Relaxed structures: P-3m1 Ge2As2Te5(0001) on P4/nmm LaOCl(001)

6 cells of Ge2As2Te5(0001) on 5 of LaOCl(001), with [11-20] along [100]; the film is strained by −0.3% and −4.0% in the plane and +2.5% along its normal. The learned potential PET-MAD placed the film on the substrate, for up to three pairs of terminations. DFT then relaxed up to 6 Å on each side of the interface, with the rest of the substrate held and the rest of the film rigid, and the same atoms of each slab alone.

The interface (24 As, 30 Cl, 24 Ge, 30 La, 30 O and 60 Te atoms), relaxed in r2SCAN+rVV10:
198
Lattice="4.0991 0 0 0 20.4956 0 0 0 67.2" pbc="T T F"
Cl 2.048 0.003 6.799
Cl 2.048 4.102 6.799
Cl 2.048 8.201 6.799
Cl 2.048 12.3 6.799
Cl 2.048 16.399 6.799
La 0.003 2.049 8.213
La 0.003 6.148 8.213
La 0.003 10.247 8.213
La 0.003 14.347 8.213
La 0.003 18.446 8.213
O 0.005 0.001 9.427
O 2.054 2.05 9.424
O 0.005 4.1 9.427
O 2.054 6.149 9.424
O 0.005 8.199 9.427
O 2.054 10.248 9.424
O 0.005 12.298 9.427
O 2.054 14.347 9.424
O 0.005 16.397 9.427
O 2.054 18.446 9.424
La 2.052 0.002 10.635
La 2.052 4.101 10.635
La 2.052 8.2 10.635
La 2.052 12.299 10.635
La 2.052 16.398 10.635
Cl 0 2.05 11.988
Cl 0 6.149 11.988
Cl 0 10.248 11.988
Cl 0 14.347 11.988
Cl 0 18.446 11.988
Cl 2.05 0 13.79
Cl 2.05 4.099 13.79
Cl 2.05 8.198 13.79
Cl 2.05 12.297 13.79
Cl 2.05 16.396 13.79
La 0 2.05 15.121
La 0 6.149 15.121
La 0 10.248 15.121
La 0 14.347 15.121
La 0 18.446 15.121
O 0 0 16.333
O 2.05 2.05 16.333
O 0 4.099 16.333
O 2.05 6.149 16.333
O 0 8.198 16.333
O 2.05 10.248 16.333
O 0 12.297 16.333
O 2.05 14.347 16.333
O 0 16.396 16.333
O 2.05 18.446 16.333
La 2.05 0 17.546
La 2.05 4.099 17.546
La 2.05 8.198 17.546
La 2.05 12.297 17.546
La 2.05 16.396 17.546
Cl 0 2.05 18.877
Cl 0 6.149 18.877
Cl 0 10.248 18.877
Cl 0 14.347 18.877
Cl 0 18.446 18.877
Cl 2.05 0 20.679
Cl 2.05 4.099 20.679
Cl 2.05 8.198 20.679
Cl 2.05 12.297 20.679
Cl 2.05 16.396 20.679
La 0 2.046 22.012
La 0.005 6.14 22.009
La 4.096 10.247 22.008
La 0.005 14.354 22.01
La 0 18.451 22.012
O 4.097 0 23.223
O 2.049 2.047 23.225
O 0.004 4.093 23.222
O 2.059 6.144 23.221
O 0 8.193 23.221
O 2.04 10.247 23.217
O 0 12.301 23.221
O 2.06 14.352 23.22
O 0.004 16.403 23.224
O 2.047 18.449 23.226
La 2.048 0.001 24.442
La 2.054 4.091 24.437
La 2.05 8.192 24.425
La 2.05 12.302 24.425
La 2.054 16.405 24.436
Cl 4.082 2.035 25.813
Cl 0.063 6.118 25.802
Cl 4.021 10.245 25.786
Cl 0.069 14.372 25.8
Cl 4.071 18.468 25.818
Te 2.988 0.063 29.058
Te 1.017 3.522 29.061
Te 2.981 6.942 29.123
Te 2.974 13.676 29.144
Te 1.022 17.091 29.079
Te 1.026 10.296 29.157
As 2.91 2.316 30.645
As 0.934 19.383 30.632
As 0.93 5.735 30.665
As 2.915 9.145 30.738
As 0.937 12.549 30.715
As 2.906 15.964 30.69
Te 0.993 1.265 32.523
Te 3.013 4.682 32.55
Te 3.015 18.354 32.533
Te 0.992 8.093 32.595
Te 3.006 11.52 32.603
Te 0.992 14.934 32.578
Ge 2.967 0.154 34.313
Ge 0.918 3.57 34.313
Ge 2.967 6.986 34.313
Ge 0.918 10.402 34.313
Ge 2.967 13.818 34.313
Ge 0.918 17.234 34.313
Te 3.026 2.435 36.126
Te 0.977 5.851 36.126
Te 3.026 9.267 36.126
Te 0.977 12.683 36.126
Te 3.026 16.099 36.126
Te 0.977 19.515 36.126
Ge 0.918 1.293 37.937
Ge 2.967 4.709 37.937
Ge 0.918 8.125 37.937
Ge 2.967 11.541 37.937
Ge 0.918 14.956 37.937
Ge 2.967 18.372 37.937
Te 3.015 0.176 39.674
Te 0.965 3.592 39.674
Te 3.015 7.008 39.674
Te 0.965 10.424 39.674
Te 3.015 13.84 39.674
Te 0.965 17.256 39.674
As 2.96 2.456 41.575
As 0.911 5.872 41.575
As 2.96 9.287 41.575
As 0.911 12.703 41.575
As 2.96 16.119 41.575
As 0.911 19.535 41.575
Te 0.962 1.345 43.153
Te 3.011 4.761 43.153
Te 0.962 8.177 43.153
Te 3.011 11.593 43.153
Te 0.962 15.009 43.153
Te 3.011 18.425 43.153
Te 3.013 0.105 46.397
Te 0.963 3.521 46.397
Te 3.013 6.937 46.397
Te 0.963 10.353 46.397
Te 3.013 13.769 46.397
Te 0.963 17.185 46.397
As 2.958 2.404 47.977
As 0.908 5.82 47.977
As 2.958 9.236 47.977
As 0.908 12.652 47.977
As 2.958 16.068 47.977
As 0.908 19.484 47.977
Te 0.966 1.276 49.884
Te 3.016 4.691 49.884
Te 0.966 8.107 49.884
Te 3.016 11.523 49.884
Te 0.966 14.939 49.884
Te 3.016 18.355 49.884
Ge 2.967 0.154 51.618
Ge 0.918 3.57 51.618
Ge 2.967 6.986 51.618
Ge 0.918 10.402 51.618
Ge 2.967 13.818 51.618
Ge 0.918 17.234 51.618
Te 3.026 2.435 53.431
Te 0.977 5.851 53.431
Te 3.026 9.267 53.431
Te 0.977 12.683 53.431
Te 3.026 16.099 53.431
Te 0.977 19.515 53.431
Ge 0.918 1.293 55.242
Ge 2.967 4.709 55.242
Ge 0.918 8.125 55.242
Ge 2.967 11.541 55.242
Ge 0.918 14.956 55.242
Ge 2.967 18.372 55.242
Te 3.021 0.203 56.977
Te 0.971 3.619 56.977
Te 3.021 7.035 56.977
Te 0.971 10.451 56.977
Te 3.021 13.867 56.977
Te 0.971 17.283 56.977
As 2.964 2.499 58.832
As 0.914 5.915 58.832
As 2.964 9.331 58.832
As 0.914 12.747 58.832
As 2.964 16.163 58.832
As 0.914 19.579 58.832
Te 0.973 1.399 60.437
Te 3.023 4.815 60.437
Te 0.973 8.231 60.437
Te 3.023 11.646 60.437
Te 0.973 15.062 60.437
Te 3.023 18.478 60.437

The strained slab of P-3m1 Ge2As2Te5(0001) alone (24 As, 24 Ge and 60 Te atoms), relaxed in r2SCAN+rVV10:
108
Lattice="4.0991 0 0 0 20.4956 0 0 0 44.8" pbc="T T F"
Te 3.027 0.054 6.733
Te 0.977 3.47 6.732
Te 3.027 6.885 6.733
Te 0.977 10.302 6.733
Te 3.027 13.718 6.732
Te 0.977 17.133 6.733
As 2.94 2.311 8.308
As 0.89 5.726 8.308
As 2.94 9.142 8.308
As 0.89 12.559 8.308
As 2.94 15.974 8.308
As 0.89 19.39 8.308
Te 0.98 1.264 10.189
Te 3.03 4.68 10.189
Te 0.98 8.096 10.189
Te 3.03 11.511 10.189
Te 0.98 14.928 10.189
Te 3.03 18.343 10.189
Ge 2.967 0.148 11.941
Ge 0.918 3.564 11.941
Ge 2.967 6.98 11.941
Ge 0.918 10.396 11.941
Ge 2.967 13.812 11.941
Ge 0.918 17.228 11.941
Te 3.026 2.43 13.754
Te 0.976 5.846 13.754
Te 3.026 9.262 13.754
Te 0.976 12.678 13.754
Te 3.026 16.093 13.754
Te 0.976 19.509 13.754
Ge 0.918 1.287 15.565
Ge 2.967 4.703 15.565
Ge 0.918 8.119 15.565
Ge 2.967 11.535 15.565
Ge 0.918 14.951 15.565
Ge 2.967 18.367 15.565
Te 3.015 0.171 17.302
Te 0.965 3.587 17.302
Te 3.015 7.003 17.302
Te 0.965 10.419 17.302
Te 3.015 13.835 17.302
Te 0.965 17.25 17.302
As 2.96 2.45 19.203
As 0.911 5.866 19.203
As 2.96 9.282 19.203
As 0.911 12.698 19.203
As 2.96 16.114 19.203
As 0.911 19.53 19.203
Te 0.962 1.34 20.781
Te 3.011 4.755 20.781
Te 0.962 8.171 20.781
Te 3.011 11.587 20.781
Te 0.962 15.003 20.781
Te 3.011 18.419 20.781
Te 3.012 0.1 24.025
Te 0.963 3.515 24.025
Te 3.012 6.931 24.025
Te 0.963 10.347 24.025
Te 3.012 13.763 24.025
Te 0.963 17.179 24.025
As 2.958 2.399 25.605
As 0.908 5.814 25.605
As 2.958 9.23 25.605
As 0.908 12.646 25.605
As 2.958 16.062 25.605
As 0.908 19.478 25.605
Te 0.966 1.27 27.512
Te 3.016 4.686 27.512
Te 0.966 8.102 27.512
Te 3.016 11.518 27.512
Te 0.966 14.934 27.512
Te 3.016 18.349 27.512
Ge 2.967 0.148 29.246
Ge 0.918 3.564 29.246
Ge 2.967 6.98 29.246
Ge 0.918 10.396 29.246
Ge 2.967 13.812 29.246
Ge 0.918 17.228 29.246
Te 3.026 2.43 31.059
Te 0.976 5.846 31.059
Te 3.026 9.262 31.059
Te 0.976 12.678 31.059
Te 3.026 16.093 31.059
Te 0.976 19.509 31.059
Ge 0.918 1.287 32.87
Ge 2.967 4.703 32.87
Ge 0.918 8.119 32.87
Ge 2.967 11.535 32.87
Ge 0.918 14.951 32.87
Ge 2.967 18.367 32.87
Te 3.021 0.198 34.605
Te 0.971 3.614 34.605
Te 3.021 7.03 34.605
Te 0.971 10.446 34.605
Te 3.021 13.861 34.605
Te 0.971 17.277 34.605
As 2.964 2.494 36.46
As 0.914 5.91 36.46
As 2.964 9.325 36.46
As 0.914 12.741 36.46
As 2.964 16.157 36.46
As 0.914 19.573 36.46
Te 0.973 1.393 38.065
Te 3.022 4.809 38.065
Te 0.973 8.225 38.065
Te 3.022 11.641 38.065
Te 0.973 15.057 38.065
Te 3.022 18.473 38.065
